Relaxed structures from a DFT study of these cases:
- Ru in place of one Cu atom 1.0 Å below the Al-terminated θ-CuAl2(001) surface
- Ru in place of one Cu atom 3.5 Å below the Al-terminated θ-CuAl2(001) surface

They can include metastable forms, forms that only their symmetry keeps from distorting, and reference structures, such as a clean host or a free molecule. Many lattices were held, and may come from another functional. Learned potentials proposed many of the starting structures, and made any amorphous part.

A slab (48 Al, 19 Cu and 1 Ru atoms), relaxed in rev-vdW-DF2 with the first 24 atoms held:
68
Lattice="8.5418 0 0 0 8.5418 0 0 0 25.7" pbc="T T F"
Al 2.135 0.783 5.5
Al 5.054 2.135 5.5
Al 7.758 2.135 5.5
Al 2.135 3.488 5.5
Al 6.406 5.054 5.5
Al 0.783 6.406 5.5
Al 3.488 6.406 5.5
Al 6.406 7.758 5.5
Cu 0 0 6.717
Cu 4.271 0 6.717
Cu 0 4.271 6.717
Cu 4.271 4.271 6.717
Al 6.406 0.783 7.934
Al 0.783 2.135 7.934
Al 3.488 2.135 7.934
Al 6.406 3.488 7.934
Al 2.135 5.054 7.934
Al 5.054 6.406 7.934
Al 7.758 6.406 7.934
Al 2.135 7.758 7.934
Cu 0 0 9.15
Cu 4.271 0 9.15
Cu 0 4.271 9.15
Cu 4.271 4.271 9.15
Al 2.127 0.788 10.352
Al 5.058 2.145 10.353
Al 7.771 2.129 10.35
Al 2.142 3.501 10.351
Al 6.399 5.041 10.35
Al 0.769 6.413 10.351
Al 3.483 6.398 10.351
Al 6.415 7.755 10.352
Cu 4.27 0 11.529
Cu 8.541 0.001 11.574
Cu -0.001 4.271 11.556
Cu 4.27 4.272 11.574
Al 6.419 0.789 12.765
Al 0.771 2.123 12.778
Al 3.481 2.15 12.764
Al 6.392 3.499 12.777
Al 2.147 5.044 12.778
Al 5.059 6.394 12.764
Al 7.769 6.419 12.778
Al 2.121 7.754 12.765
Cu 4.27 0.001 13.904
Cu 8.54 0.001 14.031
Cu 4.269 4.272 14.031
Cu 8.54 4.272 13.95
Al 2.15 0.788 15.119
Al 5.056 2.121 15.119
Al 3.483 6.424 15.12
Al 6.388 7.756 15.121
Al 7.78 2.151 15.208
Al 2.119 3.513 15.208
Al 6.419 5.031 15.207
Al 0.758 6.393 15.207
Cu 4.269 0.002 16.333
Cu 8.539 0.001 16.536
Cu 4.269 4.273 16.536
Ru 8.539 4.272 16.53
Al 0.977 2.184 17.483
Al 6.452 3.292 17.484
Al 2.085 5.253 17.482
Al 7.56 6.359 17.484
Al 6.34 0.585 17.56
Al 3.683 2.074 17.557
Al 4.852 6.473 17.56
Al 2.198 7.959 17.557

A slab (48 Al, 19 Cu and 1 Ru atoms), relaxed in rev-vdW-DF2 with the first 24 atoms held:
68
Lattice="8.5418 0 0 0 8.5418 0 0 0 25.7" pbc="T T F"
Al 2.135 0.783 5.5
Al 5.054 2.135 5.5
Al 7.758 2.135 5.5
Al 2.135 3.488 5.5
Al 6.406 5.054 5.5
Al 0.783 6.406 5.5
Al 3.488 6.406 5.5
Al 6.406 7.758 5.5
Cu 0 0 6.717
Cu 4.271 0 6.717
Cu 0 4.271 6.717
Cu 4.271 4.271 6.717
Al 6.406 0.783 7.934
Al 0.783 2.135 7.934
Al 3.488 2.135 7.934
Al 6.406 3.488 7.934
Al 2.135 5.054 7.934
Al 5.054 6.406 7.934
Al 7.758 6.406 7.934
Al 2.135 7.758 7.934
Cu 0 0 9.15
Cu 4.271 0 9.15
Cu 0 4.271 9.15
Cu 4.271 4.271 9.15
Al 2.148 0.783 10.345
Al 7.758 2.148 10.346
Al 0.783 6.394 10.345
Al 6.394 7.758 10.346
Al 5.057 2.125 10.372
Al 2.125 3.485 10.372
Al 6.416 5.057 10.372
Al 3.485 6.416 10.372
Cu 0 0 11.497
Cu 4.27 4.271 11.546
Cu 4.27 0 11.579
Cu -0.001 4.271 11.58
Al 3.495 2.132 12.75
Al 6.446 0.766 12.801
Al 0.764 2.095 12.801
Al 6.41 3.496 12.752
Al 2.131 5.047 12.751
Al 5.045 6.41 12.751
Al 7.776 6.447 12.801
Al 2.095 7.777 12.801
Cu 4.27 4.271 13.943
Ru -0.001 0 14.043
Cu 4.27 0 13.999
Cu 8.541 4.271 14
Al 5.059 2.147 15.149
Al 2.145 3.482 15.148
Al 6.393 5.059 15.15
Al 3.483 6.395 15.148
Al 2.103 0.77 15.216
Al 7.773 2.105 15.217
Al 0.768 6.438 15.217
Al 6.436 7.773 15.216
Cu 4.27 4.271 16.374
Cu 4.27 0.002 16.467
Cu 8.541 4.272 16.469
Cu 0 0 16.699
Al 6.352 0.945 17.472
Al 0.946 2.19 17.473
Al 3.572 2.173 17.501
Al 6.369 3.571 17.501
Al 2.172 4.969 17.5
Al 4.964 6.371 17.504
Al 7.59 6.354 17.47
Al 2.189 7.595 17.472
